Relaxed structures from a DFT study of the gas-phase ligand exchange RuCl2(CO)3 + Si2H6 → RuHCl(CO)3 + SiH3SiH2Cl

They can include metastable forms and fragments. Learned potentials proposed many of the starting structures.

The products' complex (3 C, 2 Cl, 6 H, 3 O, 1 Ru and 2 Si atoms, singlet), relaxed in ωB97X-D3(BJ):
17
pbc="F F F"
Ru 1.183 -0.591 0.887
C 1.843 -2.323 1.088
O 2.204 -3.394 1.215
C 2.483 0.011 -0.569
O 3.201 0.302 -1.394
C 2.128 0.028 2.399
O 2.669 0.388 3.335
Cl -0.06 1.573 0.752
Cl -0.26 -1.388 -0.853
Si -2.014 1.007 0.095
H -2.405 -0.164 0.899
H 0.065 -1.078 1.928
H -2.759 2.199 0.581
Si -2.049 0.853 -2.225
H -2.558 -0.467 -2.658
H -2.975 1.909 -2.728
H -0.694 1.134 -2.753
